Relaxed structures: Fm-3m TbAs(100) on P43212 Cu2S(101)

3 cells of TbAs(100) on 1 of Cu2S(101), with [011] along [010]; the film is strained by −3.6% and −4.5% in the plane and +1.1% along its normal. The learned potential PET-MAD placed the film on the substrate, for up to three pairs of terminations. DFT then relaxed up to 6 Å on each side of the interface, with the rest of the substrate held and the rest of the film rigid, and the same atoms of each slab alone.

The interface (12 As, 48 Cu, 24 S and 12 Tb atoms), relaxed in r2SCAN+rVV10:
96
Lattice="3.9683 0 0 0 11.8035 0 0 0 46.08" pbc="T T F"
S 2.312 8.39 6.842
Cu 0.335 9.281 7.231
S 0.281 11.798 7.829
Cu 2.308 10.469 8.017
Cu 2.368 1.155 8.142
Cu 3.381 7.188 8.284
S 1.907 3.257 8.615
Cu 3.878 4.151 9.107
Cu 1.49 8.325 9.379
Cu 0.446 1.541 9.679
Cu 0.301 10.56 9.768
S 0.519 6.276 9.884
Cu 2.539 5.673 10.738
Cu 2.267 3.015 10.838
S 2.293 9.864 10.836
Cu 3.635 7.995 11.239
Cu 1.633 0.177 11.537
S 3.648 1.327 11.782
S 1.974 4.513 12.606
Cu 0.005 5.604 12.92
Cu 1.332 9.548 12.92
Cu 0.652 2.766 13.235
S 0.01 7.798 13.54
Cu 3.963 11.735 13.56
Cu 1.979 7.152 14.474
S 1.994 11.089 14.494
Cu 2.636 4.317 14.799
Cu 1.99 1.479 15.114
Cu 3.316 9.338 15.114
S 3.958 2.57 15.428
S 1.974 5.847 16.343
Cu 0.005 6.938 16.657
Cu 1.332 10.882 16.658
Cu 0.652 4.1 16.972
Cu 3.963 1.265 17.297
S 0.01 9.132 17.278
S 1.994 0.62 18.231
Cu 1.979 8.486 18.211
Cu 2.636 5.651 18.537
Cu 1.99 2.813 18.852
Cu 3.316 10.672 18.851
S 3.958 3.904 19.165
S 1.974 7.182 20.081
Cu 1.332 0.413 20.395
Cu 0.005 8.272 20.395
Cu 0.652 5.434 20.709
Cu 3.963 2.599 21.035
S 0.01 10.466 21.015
Cu 1.979 9.82 21.949
S 1.994 1.954 21.968
Cu 2.636 6.985 22.274
Cu 3.316 0.203 22.588
Cu 1.99 4.147 22.589
S 3.958 5.238 22.902
S 1.768 8.39 23.806
Cu 3.732 9.541 23.893
Cu 1.543 1.918 24.181
S 0.38 11.701 24.581
Cu 0.526 6.639 24.748
Cu 0.293 4.061 24.83
Cu 2.36 11.077 25.548
Cu 3.471 1.642 25.691
S 2.245 3.516 25.786
Cu 2.715 8.16 25.856
Cu 2.019 5.538 26.835
S 0.051 6.608 27.013
Cu 0.401 10.946 27.383
S 2.381 9.805 27.462
S 0.311 1.481 27.793
Cu 1.94 3.198 28.068
Cu 1.539 7.783 28.22
Cu 2.312 0.453 28.384
Tb 0.053 5.847 30.235
As 2.049 3.881 30.323
Tb 0.029 9.776 30.388
Tb 0.075 1.877 30.487
As 2.025 7.785 30.502
As 2.04 11.706 30.663
As 0.046 5.815 33.305
As 0.051 1.904 33.426
Tb 2.033 3.862 33.353
Tb 2.028 7.78 33.38
As 0.048 9.746 33.374
Tb 2.036 11.726 33.444
Tb 0.049 1.887 36.333
As 2.032 3.854 36.304
Tb 0.049 5.822 36.333
As 2.032 7.789 36.304
Tb 0.049 9.757 36.333
As 2.032 11.723 36.304
Tb 2.032 3.857 39.154
Tb 2.032 7.792 39.154
Tb 2.032 11.726 39.154
As 0.049 1.889 39.323
As 0.049 5.824 39.323
As 0.049 9.758 39.323

The strained slab of Fm-3m TbAs(100) alone (12 As and 12 Tb atoms), relaxed in r2SCAN+rVV10:
24
Lattice="3.9683 0 0 0 11.8035 0 0 0 22.4" pbc="T T F"
As 2.059 3.87 6.735
As 2.059 7.805 6.735
As 2.059 11.74 6.735
Tb 0.073 1.904 6.904
Tb 0.074 5.838 6.904
Tb 0.074 9.773 6.904
Tb 2.059 3.869 9.717
Tb 2.058 7.803 9.715
Tb 2.059 11.738 9.715
As 0.073 1.901 9.759
As 0.074 5.836 9.759
As 0.073 9.77 9.759
As 2.059 3.865 12.646
As 2.059 7.8 12.646
As 2.059 11.734 12.646
Tb 0.077 1.898 12.675
Tb 0.077 5.833 12.675
Tb 0.077 9.767 12.675
Tb 2.06 3.868 15.496
Tb 2.06 7.802 15.496
Tb 2.06 11.737 15.496
As 0.077 1.9 15.665
As 0.077 5.835 15.665
As 0.077 9.769 15.665
